Hexagonal KPtH3 from first principles

KPtH3 was derived from KPdH3 (P63/mmc; itself a constructed crystal) by replacing Pd by Pt.

Our DFT code relaxed the cell in PBEsol, with our DFT code's soft PAW datasets, plane waves to 420 eV, Gaussian smearing of 0.1 eV. A copy was also relaxed with the hybrid HSE06 (our DFT code) and the machine-learned potential PET-OMat-S.

Computing times, on virtual CPUs of a shared AMD EPYC server
Method | k-points | One run
PBEsol (our DFT code) | 7×7×6 | 15 s on 1 CPU
MGGAC (VASP) | 7×7×6 | not given
r2SCAN (our DFT code) | 7×7×6 | 14 s on 1 CPU
HISS (our DFT code) | 7×7×6 | 49 s on 4 CPUs
HSE06 (our DFT code) | 7×7×6 | 47 s on 4 CPUs
RPA@r2SCAN (VASP) | n/a | not given
PET-OMat-S | n/a | under 1 s on 1 CPU
One run is the wall time to compute the 10-atom cell from scratch, at fixed geometry with those k-points, plus any analysis of its bands, orbitals and charges, which differs between methods. The RPA's time for a cell covers about twenty starts of its program, on the primitive cell and several k-meshes, which count as one run.

HSE06 tends to make a metal's bands too wide and its moments too large, so a GGA is often nearer to measurement. The density of states is a broadened average over interpolated bands, and can be 20% or more from the value at the Fermi level itself.

data_KPtH3
_symmetry_space_group_name_H-M 'P63/mmc'
_symmetry_Int_Tables_number 194
_cell_length_a 5.66
_cell_length_b 5.66
_cell_length_c 5.285
_cell_angle_alpha 90
_cell_angle_beta 90
_cell_angle_gamma 120
loop_
_atom_site_label
_atom_site_fract_x
_atom_site_fract_y
_atom_site_fract_z
H1 0.2527 0.1263 0.25
K1 0.3333 0.6667 0.25
Pt1 0 0 0

Formation energy (eV/atom): PBEsol gives −0.283, HSE06 gives −0.281, PET-OMat-S gives −0.253
Volume per atom (Å³): PBEsol gives 14.66, HSE06 gives 15.21, PET-OMat-S gives 15.58
Bulk modulus (GPa): PBEsol gives 32, PET-OMat-S gives 29
Density of states at E_F (states/eV per atom): PBEsol gives 0.08, HSE06 gives 0.07
Shear modulus (GPa): PBEsol gives 17, PET-OMat-S gives 14
Highest phonon at Γ (cm⁻¹): PBEsol gives 1544, HSE06 gives 1570, PET-OMat-S gives 1510

It has no band gap in PBEsol. It has none in HISS or HSE06 either. With 9×9×9 k-points in place of 7×7×6, PBEsol gives a density of states at E_F of 0.15 states/eV per atom.

At 0 K, PBEsol finds no imaginary vibration at the zone centre, though r2SCAN in our DFT code finds it unstable, with imaginary vibration at the zone centre (down to 330i cm⁻¹). The RPA's numerical error is about 5 meV per atom in a crystal with a clear gap and 15 in one without, or at times three times that, so it doesn't resolve smaller differences. In RPA@r2SCAN (VASP), at the PBEsol geometry and so with some strain energy, this crystal's formation energy from the elements is −0.133 eV/atom.